Relaxed structures from a DFT study of N on C's site at the antiphase boundary on (110) in SiC (F-43m)

They can include metastable forms and reference structures, such as a clean host or a free molecule. Learned potentials proposed many of the starting structures, and made any amorphous part.

A guest at one site (C175NSi176, charge +1), relaxed in r2SCAN:
352
Lattice="6.1609 -8.7129 0 6.1609 8.7129 0 0 0 34.0665" pbc="T T T"
Si 4.615 -6.329 0.664
Si 7.707 -6.329 0.664
C 6.161 -5.244 0.698
Si 1.539 -1.975 0.669
Si 4.623 -1.971 0.668
Si 7.699 -1.971 0.668
Si 10.782 -1.975 0.669
C 3.079 -0.883 0.687
C 6.161 -0.883 0.683
C 9.242 -0.883 0.687
Si 4.623 2.384 0.666
Si 7.699 2.384 0.666
C 3.081 3.474 0.679
C 6.161 3.474 0.679
C 9.241 3.474 0.679
C 6.161 7.831 0.683
Si 6.161 -8.513 2.222
Si 3.075 -4.15 2.215
Si 9.246 -4.15 2.215
Si 6.161 -4.133 2.196
C 4.626 -3.073 2.219
C 7.695 -3.073 2.219
Si 3.083 0.209 2.225
Si 6.161 0.21 2.22
Si 9.238 0.209 2.225
C 1.528 1.309 2.213
C 4.619 1.298 2.207
C 7.703 1.298 2.207
C 10.793 1.309 2.213
Si 6.161 4.562 2.218
C 4.619 5.651 2.207
C 7.702 5.651 2.207
Si 4.602 -6.34 3.738
Si 7.72 -6.34 3.738
Si 1.54 -1.976 3.74
Si 4.623 -1.966 3.74
Si 7.699 -1.966 3.74
Si 10.781 -1.976 3.74
Si 4.621 2.381 3.739
Si 7.7 2.381 3.739
N 6.161 -5.242 3.772
C 3.079 -0.885 3.776
C 6.161 -0.883 3.776
C 9.242 -0.885 3.776
C 3.063 3.476 3.775
C 6.161 3.474 3.775
C 9.259 3.476 3.775
C 6.161 7.826 3.776
C 4.628 -3.078 5.24
C 7.694 -3.078 5.24
C 1.527 1.309 5.244
C 10.795 1.309 5.244
Si 6.161 -8.508 5.327
Si 3.076 -4.148 5.335
Si 6.161 -4.131 5.347
Si 9.246 -4.148 5.335
Si 3.082 0.215 5.325
Si 6.161 0.214 5.329
Si 9.24 0.215 5.325
C 4.619 1.296 5.252
C 7.703 1.296 5.252
Si 6.161 4.565 5.331
C 4.619 5.647 5.252
C 7.702 5.647 5.252
Si 4.615 -6.341 6.786
Si 7.706 -6.341 6.786
Si 1.539 -1.984 6.78
Si 4.621 -1.982 6.779
Si 7.7 -1.982 6.779
Si 10.783 -1.984 6.78
Si 4.622 2.374 6.783
Si 7.699 2.374 6.783
C 6.161 -5.255 6.89
C 3.077 -0.885 6.898
C 6.161 -0.888 6.903
C 9.245 -0.885 6.898
C 3.08 3.469 6.908
C 6.161 3.469 6.907
C 9.241 3.468 6.908
C 6.161 7.827 6.904
C 6.161 -4.553 8.377
C 3.081 -0.203 8.388
C 6.161 -0.202 8.39
C 9.24 -0.203 8.388
C 3.081 4.156 8.393
C 6.161 4.156 8.393
C 9.24 4.156 8.393
C 6.161 8.511 8.391
Si 4.616 -3.463 8.527
Si 7.705 -3.463 8.527
Si 1.54 0.887 8.529
Si 4.621 0.891 8.528
Si 7.7 0.891 8.528
Si 10.781 0.887 8.529
Si 4.622 5.249 8.529
Si 7.7 5.249 8.529
Si 6.161 -5.659 9.973
C 4.621 -2.384 10.045
C 7.7 -2.384 10.045
Si 3.08 -1.302 9.978
Si 6.161 -1.301 9.978
Si 9.241 -1.302 9.978
C 1.54 1.973 10.043
C 4.621 1.973 10.046
C 7.701 1.973 10.046
C 10.781 1.973 10.043
Si 3.082 3.055 9.979
Si 6.161 3.055 9.979
Si 9.24 3.055 9.979
C 4.62 6.33 10.047
C 7.701 6.33 10.047
Si 6.161 7.41 9.979
C 6.161 -4.562 11.52
C 3.08 -0.205 11.523
C 6.161 -0.205 11.524
C 9.241 -0.205 11.523
C 3.08 4.151 11.524
C 6.161 4.151 11.525
C 9.241 4.151 11.524
C 6.161 8.508 11.524
Si 4.62 -3.475 11.565
Si 7.701 -3.475 11.565
Si 1.54 0.882 11.565
Si 4.621 0.882 11.566
Si 7.701 0.882 11.566
Si 10.781 0.882 11.565
Si 4.621 5.238 11.566
Si 7.701 5.238 11.566
Si 6.161 -5.655 13.08
C 4.621 -2.386 13.092
C 7.701 -2.386 13.092
Si 3.08 -1.298 13.082
Si 6.161 -1.299 13.082
Si 9.241 -1.298 13.082
C 1.54 1.971 13.093
C 4.621 1.97 13.094
C 7.701 1.97 13.094
C 10.781 1.97 13.093
Si 3.081 3.058 13.082
Si 6.161 3.058 13.083
Si 9.241 3.058 13.082
C 4.621 6.327 13.094
C 7.701 6.327 13.094
Si 6.161 7.415 13.082
C 6.161 -4.563 14.62
Si 4.62 -3.474 14.632
Si 7.701 -3.474 14.632
C 3.08 -0.207 14.621
C 6.161 -0.207 14.621
C 9.241 -0.207 14.621
Si 1.54 0.882 14.632
Si 4.621 0.882 14.632
Si 7.701 0.882 14.632
Si 10.781 0.882 14.632
C 3.08 4.149 14.621
C 6.161 4.149 14.622
C 9.241 4.149 14.621
Si 4.621 5.239 14.633
Si 7.701 5.239 14.633
C 6.161 8.506 14.621
Si 6.161 -5.654 16.168
C 4.621 -2.386 16.165
C 7.701 -2.386 16.165
Si 3.08 -1.297 16.169
Si 6.161 -1.298 16.169
Si 9.241 -1.297 16.169
C 1.54 1.971 16.165
C 4.621 1.971 16.166
C 7.701 1.971 16.166
C 10.781 1.971 16.165
Si 3.08 3.059 16.169
Si 6.161 3.059 16.169
Si 9.241 3.059 16.169
C 4.621 6.327 16.166
C 7.701 6.327 16.166
Si 6.161 7.416 16.169
C 6.161 -4.563 17.71
Si 4.621 -3.474 17.706
Si 7.701 -3.474 17.706
C 3.08 -0.207 17.71
C 6.161 -0.207 17.71
C 9.241 -0.207 17.71
Si 1.54 0.882 17.706
Si 4.621 0.882 17.706
Si 7.701 0.882 17.706
Si 10.781 0.882 17.706
C 3.08 4.149 17.711
C 6.161 4.149 17.711
C 9.241 4.149 17.711
Si 4.621 5.239 17.706
Si 7.701 5.239 17.706
C 6.161 8.506 17.71
C 4.621 -2.386 19.238
C 7.701 -2.386 19.238
C 1.54 1.971 19.238
C 4.621 1.971 19.238
C 7.701 1.971 19.238
C 10.781 1.971 19.238
C 4.621 6.327 19.239
C 7.701 6.327 19.239
Si 6.161 -5.655 19.256
Si 3.08 -1.298 19.256
Si 6.161 -1.298 19.256
Si 9.241 -1.298 19.256
Si 3.08 3.058 19.256
Si 6.161 3.058 19.256
Si 9.241 3.058 19.256
Si 6.161 7.415 19.256
C 6.161 -4.561 20.808
Si 4.621 -3.475 20.772
Si 7.701 -3.475 20.772
C 3.08 -0.205 20.808
C 6.161 -0.205 20.808
C 9.241 -0.205 20.808
Si 1.54 0.882 20.772
Si 4.621 0.882 20.772
Si 7.701 0.882 20.772
Si 10.781 0.882 20.772
C 3.08 4.151 20.808
C 6.161 4.151 20.808
C 9.241 4.151 20.808
Si 4.621 5.238 20.772
Si 7.701 5.238 20.772
C 6.161 8.508 20.808
C 4.621 -2.383 22.286
C 7.701 -2.383 22.286
C 1.54 1.974 22.286
C 4.621 1.973 22.286
C 7.701 1.973 22.286
C 10.781 1.974 22.286
C 4.621 6.33 22.286
C 7.701 6.33 22.286
Si 6.161 -5.658 22.36
Si 3.08 -1.301 22.36
Si 6.161 -1.302 22.36
Si 9.241 -1.301 22.36
Si 3.08 3.055 22.36
Si 6.161 3.055 22.36
Si 9.241 3.055 22.36
Si 6.161 7.411 22.36
Si 4.62 -3.464 23.81
Si 7.701 -3.464 23.81
Si 1.54 0.892 23.81
Si 4.621 0.892 23.809
Si 7.701 0.892 23.809
Si 10.781 0.892 23.81
Si 4.621 5.249 23.809
Si 7.701 5.249 23.809
C 6.161 -4.557 23.942
C 3.08 -0.201 23.942
C 6.161 -0.201 23.942
C 9.241 -0.201 23.942
C 3.08 4.156 23.942
C 6.161 4.156 23.942
C 9.241 4.156 23.942
C 6.161 8.512 23.942
C 6.161 -5.244 25.429
C 3.08 -0.888 25.428
C 6.161 -0.888 25.428
C 9.241 -0.888 25.428
C 3.08 3.469 25.428
C 6.161 3.469 25.428
C 9.241 3.469 25.428
C 6.161 7.825 25.428
Si 4.62 -6.338 25.556
Si 7.701 -6.338 25.556
Si 1.54 -1.981 25.555
Si 4.62 -1.982 25.556
Si 7.701 -1.982 25.556
Si 10.782 -1.981 25.555
Si 4.621 2.375 25.555
Si 7.701 2.375 25.555
Si 6.161 -8.5 27.005
Si 3.08 -4.144 27.005
Si 6.161 -4.144 27.006
Si 9.241 -4.144 27.005
Si 3.08 0.213 27.005
Si 6.161 0.212 27.005
Si 9.241 0.213 27.005
Si 6.161 4.569 27.005
C 4.62 -3.063 27.084
C 7.701 -3.063 27.084
C 1.54 1.294 27.084
C 4.621 1.294 27.084
C 7.701 1.294 27.084
C 10.781 1.294 27.084
C 4.621 5.65 27.084
C 7.701 5.65 27.084
Si 4.62 -6.327 28.594
Si 7.701 -6.327 28.594
C 6.161 -5.24 28.565
Si 1.54 -1.971 28.593
Si 4.621 -1.971 28.593
Si 7.701 -1.971 28.593
Si 10.782 -1.971 28.593
C 3.08 -0.884 28.563
C 6.161 -0.884 28.562
C 9.241 -0.884 28.563
Si 4.621 2.386 28.592
Si 7.701 2.386 28.592
C 3.08 3.473 28.562
C 6.161 3.473 28.562
C 9.241 3.473 28.562
C 6.161 7.829 28.562
Si 6.161 -8.504 30.109
Si 3.08 -4.147 30.108
Si 6.161 -4.147 30.111
Si 9.242 -4.148 30.108
C 4.62 -3.06 30.133
C 7.701 -3.06 30.133
Si 3.081 0.209 30.109
Si 6.161 0.209 30.108
Si 9.241 0.209 30.109
C 1.54 1.297 30.133
C 4.621 1.296 30.131
C 7.701 1.296 30.131
C 10.782 1.297 30.133
Si 6.161 4.565 30.108
C 4.621 5.653 30.131
C 7.701 5.653 30.131
Si 4.619 -6.329 31.661
Si 7.702 -6.329 31.661
C 6.161 -5.24 31.667
Si 1.54 -1.972 31.659
Si 4.62 -1.971 31.659
Si 7.701 -1.971 31.659
Si 10.782 -1.972 31.659
C 3.08 -0.883 31.66
C 6.161 -0.883 31.659
C 9.241 -0.883 31.66
Si 4.621 2.384 31.659
Si 7.7 2.384 31.659
C 3.081 3.474 31.659
C 6.161 3.474 31.658
C 9.241 3.474 31.659
C 6.161 7.831 31.66
Si 6.161 -8.507 33.197
Si 3.078 -4.148 33.195
Si 6.161 -4.144 33.198
Si 9.243 -4.148 33.195
C 4.62 -3.06 33.206
C 7.702 -3.06 33.206
Si 3.082 0.206 33.197
Si 6.161 0.207 33.196
Si 9.239 0.206 33.197
C 1.54 1.295 33.206
C 4.621 1.295 33.203
C 7.701 1.295 33.203
C 10.781 1.295 33.206
Si 6.161 4.564 33.196
C 4.621 5.653 33.203
C 7.701 5.653 33.203

A guest at one site (C175NSi176, charge +1), relaxed in r2SCAN:
352
Lattice="6.1609 -8.7129 0 6.1609 8.7129 0 0 0 34.0665" pbc="T T T"
Si 4.616 -6.331 0.665
Si 7.701 -6.315 0.653
C 6.167 -5.252 0.693
Si 1.54 -1.98 0.672
Si 4.624 -1.971 0.674
Si 7.701 -1.97 0.67
Si 10.779 -1.971 0.674
C 3.068 -0.87 0.687
C 6.159 -0.88 0.68
C 9.243 -0.88 0.68
Si 4.625 2.382 0.665
Si 7.701 2.382 0.668
C 3.074 3.461 0.693
C 6.16 3.472 0.68
C 9.243 3.472 0.68
C 6.173 7.843 0.687
Si 6.141 -8.519 2.223
Si 3.081 -4.153 2.222
Si 6.162 -4.141 2.222
Si 9.24 -4.141 2.222
C 4.62 -3.06 2.205
C 7.701 -3.058 2.206
Si 3.101 0.194 2.223
Si 6.162 0.205 2.223
Si 9.24 0.205 2.223
N 1.54 1.298 2.206
C 4.603 1.3 2.206
C 7.701 1.298 2.206
C 10.8 1.3 2.206
Si 6.161 4.56 2.222
C 7.701 5.65 2.206
C 4.622 5.652 2.205
Si 4.616 -6.329 3.746
Si 1.54 -1.98 3.738
Si 4.624 -1.97 3.736
Si 7.701 -1.969 3.741
Si 10.779 -1.97 3.736
Si 4.625 2.383 3.746
Si 7.701 2.383 3.743
Si 7.701 -6.313 3.76
C 6.166 -5.252 3.761
C 3.069 -0.872 3.766
C 6.159 -0.882 3.774
C 9.243 -0.882 3.774
C 3.075 3.461 3.761
C 6.16 3.471 3.774
C 9.243 3.471 3.774
C 6.173 7.841 3.766
C 4.619 -3.062 5.244
C 7.701 -3.063 5.248
C 1.54 1.287 5.23
C 4.622 5.651 5.244
C 7.701 5.651 5.249
Si 6.155 -8.501 5.334
Si 3.08 -4.146 5.33
Si 6.163 -4.143 5.33
Si 9.239 -4.143 5.33
Si 3.086 0.212 5.334
Si 6.163 0.212 5.333
Si 9.239 0.212 5.333
C 4.621 1.293 5.252
C 7.701 1.294 5.253
C 10.781 1.293 5.252
Si 6.162 4.567 5.33
Si 4.618 -6.338 6.783
Si 7.701 -6.336 6.773
Si 1.54 -1.984 6.781
Si 4.622 -1.983 6.78
Si 7.701 -1.982 6.782
Si 10.78 -1.983 6.78
Si 4.623 2.375 6.783
Si 7.701 2.375 6.782
C 6.16 -5.244 6.901
C 3.08 -0.888 6.902
C 6.161 -0.888 6.905
C 9.242 -0.888 6.905
C 3.081 3.469 6.901
C 6.161 3.471 6.905
C 9.241 3.471 6.905
C 6.161 7.825 6.902
C 6.161 -4.557 8.389
C 3.081 -0.2 8.389
C 6.161 -0.201 8.391
C 9.241 -0.201 8.391
C 3.08 4.156 8.389
C 6.161 4.156 8.392
C 9.241 4.156 8.392
C 6.161 8.512 8.389
Si 4.62 -3.465 8.527
Si 7.701 -3.464 8.527
Si 1.54 0.889 8.523
Si 4.622 0.892 8.528
Si 7.701 0.892 8.528
Si 10.781 0.892 8.528
Si 4.621 5.248 8.527
Si 7.701 5.248 8.529
Si 6.16 -5.658 9.976
C 4.621 -2.383 10.045
C 7.701 -2.383 10.046
Si 3.081 -1.301 9.977
Si 6.161 -1.301 9.978
Si 9.241 -1.301 9.978
C 1.54 1.973 10.04
C 4.621 1.974 10.046
C 7.701 1.974 10.047
C 10.782 1.974 10.046
Si 3.081 3.055 9.976
Si 6.161 3.055 9.978
Si 9.241 3.055 9.978
C 4.62 6.33 10.045
C 7.701 6.331 10.046
Si 6.161 7.411 9.977
C 6.161 -4.561 11.523
C 3.081 -0.204 11.523
C 6.161 -0.205 11.524
C 9.241 -0.205 11.524
C 3.08 4.152 11.523
C 6.161 4.152 11.524
C 9.241 4.152 11.524
C 6.161 8.509 11.523
Si 4.621 -3.474 11.565
Si 7.701 -3.474 11.565
Si 1.54 0.882 11.562
Si 4.621 0.882 11.565
Si 7.701 0.882 11.566
Si 10.781 0.882 11.565
Si 4.621 5.239 11.565
Si 7.701 5.239 11.565
Si 6.161 -5.654 13.081
C 4.621 -2.385 13.093
C 7.701 -2.386 13.093
Si 3.081 -1.298 13.081
Si 6.161 -1.298 13.082
Si 9.241 -1.298 13.082
C 1.54 1.971 13.091
C 4.621 1.971 13.094
C 7.701 1.971 13.094
C 10.782 1.971 13.094
Si 3.081 3.058 13.081
Si 6.161 3.059 13.082
Si 9.241 3.059 13.082
C 4.621 6.327 13.093
C 7.701 6.328 13.094
Si 6.161 7.415 13.081
C 6.161 -4.563 14.621
Si 4.621 -3.474 14.631
Si 7.701 -3.474 14.631
C 3.081 -0.206 14.621
C 6.161 -0.206 14.622
C 9.241 -0.206 14.622
Si 1.54 0.883 14.63
Si 4.621 0.883 14.632
Si 7.701 0.883 14.632
Si 10.782 0.883 14.632
C 3.08 4.15 14.621
C 6.161 4.15 14.622
C 9.241 4.15 14.622
Si 4.621 5.239 14.631
Si 7.701 5.239 14.632
C 6.161 8.507 14.621
Si 6.161 -5.653 16.168
C 4.621 -2.385 16.166
C 7.701 -2.385 16.166
Si 3.081 -1.297 16.168
Si 6.161 -1.297 16.168
Si 9.241 -1.297 16.168
C 1.54 1.971 16.165
C 4.621 1.971 16.166
C 7.701 1.971 16.166
C 10.782 1.971 16.166
Si 3.081 3.06 16.168
Si 6.161 3.06 16.169
Si 9.241 3.06 16.169
C 4.621 6.328 16.166
C 7.701 6.328 16.166
Si 6.161 7.416 16.168
C 6.161 -4.563 17.711
Si 4.621 -3.474 17.705
Si 7.701 -3.474 17.705
C 3.081 -0.206 17.711
C 6.161 -0.206 17.711
C 9.241 -0.206 17.711
Si 1.54 0.883 17.705
Si 4.621 0.883 17.705
Si 7.701 0.883 17.705
Si 10.782 0.883 17.705
C 3.081 4.15 17.711
C 6.161 4.15 17.711
C 9.241 4.15 17.711
Si 4.621 5.239 17.705
Si 7.701 5.239 17.705
C 6.161 8.507 17.711
C 4.621 -2.385 19.239
C 7.701 -2.385 19.239
C 1.54 1.971 19.239
C 4.621 1.971 19.239
C 7.701 1.971 19.239
C 10.782 1.971 19.239
C 4.621 6.328 19.239
C 7.701 6.328 19.239
Si 6.161 -5.654 19.255
Si 3.081 -1.298 19.256
Si 6.161 -1.298 19.256
Si 9.241 -1.298 19.256
Si 3.081 3.059 19.255
Si 6.161 3.059 19.256
Si 9.241 3.059 19.256
Si 6.161 7.415 19.256
C 6.161 -4.561 20.809
Si 4.621 -3.474 20.772
Si 7.701 -3.474 20.772
C 3.081 -0.204 20.809
C 6.161 -0.204 20.809
C 9.241 -0.204 20.809
Si 1.54 0.882 20.772
Si 4.621 0.882 20.772
Si 7.701 0.882 20.772
Si 10.782 0.882 20.772
C 3.081 4.152 20.809
C 6.161 4.152 20.809
C 9.241 4.152 20.809
Si 4.621 5.239 20.772
Si 7.701 5.239 20.772
C 6.161 8.508 20.809
C 4.621 -2.382 22.287
C 7.701 -2.383 22.287
C 1.54 1.974 22.288
C 4.621 1.974 22.287
C 7.701 1.974 22.287
C 10.782 1.974 22.287
C 4.621 6.33 22.287
C 7.701 6.331 22.287
Si 6.161 -5.657 22.36
Si 3.081 -1.301 22.359
Si 6.161 -1.301 22.359
Si 9.241 -1.301 22.359
Si 3.081 3.055 22.36
Si 6.161 3.056 22.359
Si 9.241 3.056 22.359
Si 6.161 7.412 22.359
Si 4.621 -3.464 23.809
Si 7.701 -3.464 23.809
Si 1.54 0.892 23.81
Si 4.621 0.893 23.809
Si 7.701 0.893 23.809
Si 10.782 0.893 23.809
Si 4.621 5.249 23.809
Si 7.701 5.249 23.809
C 6.161 -4.557 23.943
C 3.081 -0.2 23.943
C 6.161 -0.2 23.942
C 9.241 -0.2 23.942
C 3.081 4.156 23.943
C 6.161 4.156 23.942
C 9.241 4.156 23.942
C 6.161 8.513 23.943
C 6.161 -5.244 25.43
C 3.08 -0.887 25.43
C 6.161 -0.887 25.429
C 9.241 -0.887 25.429
C 3.081 3.469 25.43
C 6.161 3.47 25.429
C 9.241 3.47 25.429
C 6.161 7.826 25.43
Si 4.621 -6.338 25.555
Si 7.701 -6.338 25.557
Si 1.54 -1.981 25.556
Si 4.621 -1.981 25.556
Si 7.701 -1.981 25.555
Si 10.782 -1.981 25.556
Si 4.621 2.375 25.555
Si 7.701 2.375 25.555
Si 6.161 -8.5 27.006
Si 3.08 -4.143 27.005
Si 6.161 -4.144 27.005
Si 9.241 -4.144 27.005
Si 3.081 0.213 27.006
Si 6.161 0.213 27.004
Si 9.241 0.213 27.004
Si 6.161 4.57 27.005
C 4.621 -3.062 27.085
C 7.701 -3.063 27.084
C 1.54 1.294 27.088
C 4.621 1.294 27.084
C 7.701 1.294 27.084
C 10.782 1.294 27.084
C 4.621 5.651 27.085
C 7.701 5.651 27.085
Si 4.62 -6.327 28.592
Si 7.701 -6.326 28.596
C 6.161 -5.24 28.564
Si 1.54 -1.97 28.593
Si 4.621 -1.97 28.593
Si 7.701 -1.97 28.592
Si 10.781 -1.97 28.593
C 3.08 -0.883 28.564
C 6.161 -0.884 28.562
C 9.241 -0.884 28.562
Si 4.621 2.386 28.592
Si 7.701 2.386 28.592
C 3.081 3.472 28.564
C 6.161 3.473 28.562
C 9.241 3.473 28.562
C 6.161 7.83 28.564
Si 6.159 -8.504 30.11
Si 3.08 -4.147 30.108
Si 6.161 -4.147 30.109
Si 9.242 -4.147 30.109
C 4.621 -3.06 30.133
C 7.701 -3.06 30.132
Si 3.082 0.209 30.11
Si 6.162 0.209 30.108
Si 9.241 0.209 30.108
C 1.54 1.296 30.141
C 4.621 1.297 30.132
C 7.701 1.297 30.131
C 10.781 1.297 30.132
Si 6.161 4.566 30.108
C 4.621 5.653 30.133
C 7.701 5.654 30.132
Si 4.618 -6.328 31.658
Si 7.701 -6.324 31.664
C 6.16 -5.239 31.663
Si 1.54 -1.973 31.661
Si 4.623 -1.973 31.661
Si 7.701 -1.972 31.659
Si 10.78 -1.973 31.661
C 3.081 -0.883 31.663
C 6.161 -0.883 31.659
C 9.241 -0.883 31.659
Si 4.623 2.385 31.658
Si 7.701 2.384 31.659
C 3.081 3.474 31.663
C 6.161 3.475 31.659
C 9.241 3.475 31.659
C 6.161 7.83 31.663
Si 6.155 -8.505 33.195
Si 3.08 -4.151 33.198
Si 6.164 -4.148 33.198
Si 9.239 -4.148 33.198
C 4.62 -3.06 33.209
C 7.701 -3.06 33.205
Si 3.086 0.208 33.195
Si 6.163 0.207 33.195
Si 9.239 0.207 33.195
C 1.54 1.292 33.224
C 4.621 1.296 33.202
C 7.701 1.296 33.201
C 10.781 1.296 33.202
Si 6.162 4.562 33.198
C 4.622 5.653 33.209
C 7.701 5.653 33.205
